Relaxed structures: Al0.375Ga0.625N/GaN on Al0.0625Ga0.9375N(0001)

Each layer is strained to the substrate's lattice, and an alloy is one quasirandom cell.

A superlattice of the two layers (Al8Ga40N48), relaxed in r2SCAN:
96
Lattice="6.354 0 0 -3.177 5.5027 0 0 0 30.8245" pbc="T T T"
N 4.804 0.935 0.649
N 0 3.626 0.639
N 3.178 3.671 0.627
N 1.551 0.935 0.654
Al -0.001 1.838 1.261
Ga 3.179 1.834 1.252
Ga -1.583 4.581 1.265
Ga 1.584 4.583 1.26
N 3.18 1.837 3.195
N -0.003 1.879 3.162
N -1.553 4.562 3.22
N 1.553 4.565 3.211
Ga 1.583 0.921 3.804
Ga 4.771 0.918 3.816
Al 0.004 3.664 3.817
Ga 3.174 3.671 3.83
N 1.59 0.92 5.746
N 0.037 3.687 5.719
N 4.766 0.879 5.768
N 3.142 3.686 5.78
Ga 0 1.839 6.371
Ga 3.179 1.832 6.391
Ga -1.582 4.584 6.37
Al 1.584 4.585 6.37
N 0.001 1.796 8.317
N -1.619 4.608 8.323
N 1.619 4.608 8.267
N 3.177 1.832 8.352
Al 1.585 0.919 8.907
Al 4.769 0.913 8.897
Ga 0.006 3.67 8.904
Al 3.172 3.674 8.885
N 1.549 0.938 10.798
N 4.804 0.935 10.791
N 0.002 3.631 10.844
N 3.173 3.675 10.771
Al -0.001 1.831 11.429
Ga 3.177 1.836 11.41
Ga -1.593 4.589 11.433
Ga 1.591 4.59 11.438
N -0.002 1.874 13.328
N 3.177 1.836 13.357
N -1.557 4.568 13.385
N 1.555 4.568 13.388
Ga 1.581 0.922 13.983
Ga 4.771 0.922 13.986
Al -0.001 3.662 13.973
Ga 3.176 3.67 13.995
N 1.586 0.919 15.933
N 4.767 0.919 15.934
N -0.001 3.664 15.872
N 3.176 3.668 15.941
Ga -0.001 1.842 16.561
Ga 3.176 1.833 16.568
Ga -1.581 4.581 16.555
Ga 1.579 4.581 16.555
N -0.001 1.837 18.513
N 3.176 1.833 18.517
N -1.586 4.584 18.509
N 1.584 4.584 18.509
Ga 1.587 0.916 19.147
Ga 4.765 0.916 19.147
Ga 3.176 3.669 19.145
Ga -0.001 3.669 19.153
N 1.587 0.916 21.101
N 4.766 0.916 21.1
N 0 3.668 21.104
N 3.177 3.669 21.099
Ga 0 1.833 21.739
Ga 3.177 1.834 21.735
Ga -1.59 4.585 21.739
Ga 1.589 4.585 21.739
N 0 1.833 23.692
N 3.177 1.834 23.689
N -1.589 4.585 23.692
N 1.589 4.585 23.692
Ga 1.589 0.917 24.328
Ga 4.765 0.917 24.328
Ga 0 3.668 24.329
Ga 3.177 3.667 24.331
N 1.59 0.917 26.281
N 4.765 0.917 26.281
N 0 3.668 26.281
N 3.177 3.667 26.285
Ga 0 1.833 26.915
Ga 3.177 1.832 26.922
Ga -1.587 4.586 26.919
Ga 1.588 4.586 26.919
N 0.001 1.833 28.865
N 3.177 1.83 28.878
N -1.586 4.587 28.873
N 1.587 4.587 28.873
Ga 1.584 0.917 29.517
Ga 4.77 0.918 29.515
Ga 0 3.664 29.508
Ga 3.178 3.67 29.503

A superlattice of the two layers (Al8Ga40N48), relaxed in r2SCAN:
96
Lattice="6.354 0 0 -3.177 5.5027 0 0 0 30.8245" pbc="T T T"
N 3.18 1.835 0.637
N -0.002 1.876 0.661
N -1.553 4.561 0.662
N 1.552 4.563 0.653
Ga 1.589 0.916 1.262
Ga 4.765 0.912 1.272
Al 0.003 3.669 1.274
Ga 3.174 3.669 1.274
N 1.593 0.917 3.203
N 4.764 0.876 3.224
N 0.037 3.689 3.176
N 3.143 3.686 3.228
Ga 0 1.838 3.822
Ga 3.179 1.833 3.845
Ga -1.583 4.583 3.828
Al 1.586 4.584 3.823
N 1.621 4.607 5.72
N 0.002 1.795 5.769
N 3.178 1.832 5.805
N -1.618 4.607 5.778
Al 4.77 0.912 6.348
Al 3.172 3.673 6.337
Al 1.586 0.919 6.361
Ga 0.007 3.668 6.355
N 4.805 0.935 8.241
N 3.175 3.674 8.221
N 1.55 0.938 8.252
N 0.002 3.63 8.293
Al -0.001 1.832 8.88
Ga 3.18 1.836 8.863
Ga -1.592 4.588 8.882
Ga 1.592 4.59 8.883
N 3.18 1.837 10.808
N -0.003 1.876 10.779
N -1.556 4.566 10.835
N 1.555 4.569 10.829
Ga 1.581 0.922 11.426
Ga 4.772 0.92 11.436
Al 0.003 3.665 11.426
Ga 3.175 3.673 11.443
N 0.037 3.687 13.328
N 1.587 0.92 13.368
N 4.768 0.879 13.389
N 3.143 3.689 13.393
Ga -0.001 1.844 13.993
Ga 3.179 1.836 13.998
Ga -1.58 4.582 13.986
Al 1.582 4.583 13.98
N -0.001 1.838 15.941
N 3.177 1.834 15.945
N -1.586 4.584 15.937
N 1.584 4.584 15.878
Ga 1.587 0.916 16.57
Ga 4.765 0.908 16.561
Ga 0.006 3.673 16.567
Ga 3.169 3.674 16.559
N 1.587 0.916 18.521
N 4.765 0.913 18.515
N 0.002 3.67 18.519
N 3.173 3.671 18.514
Ga 3.177 1.835 19.149
Ga -0.002 1.834 19.152
Ga -1.59 4.585 19.152
Ga 1.588 4.586 19.159
N -0.001 1.834 21.106
N 3.177 1.834 21.105
N -1.589 4.584 21.106
N 1.588 4.585 21.111
Ga 1.588 0.917 21.742
Ga 4.764 0.918 21.746
Ga -0.001 3.668 21.746
Ga 3.177 3.667 21.746
N 1.588 0.917 23.697
N 4.764 0.917 23.7
N -0.001 3.668 23.7
N 3.177 3.667 23.7
Ga 0 1.833 24.336
Ga 3.176 1.833 24.338
Ga -1.589 4.586 24.336
Ga 1.588 4.585 24.336
N 0 1.832 26.29
N 3.176 1.833 26.294
N -1.589 4.586 26.29
N 1.589 4.585 26.289
Ga 1.587 0.915 26.932
Ga 4.767 0.916 26.929
Ga -0.001 3.667 26.923
Ga 3.177 3.669 26.928
N 1.586 0.914 28.889
N 4.768 0.915 28.884
N -0.001 3.667 28.874
N 3.177 3.671 28.884
Ga -0.001 1.838 29.526
Ga 3.178 1.834 29.514
Ga -1.585 4.581 29.526
Ga 1.585 4.582 29.522
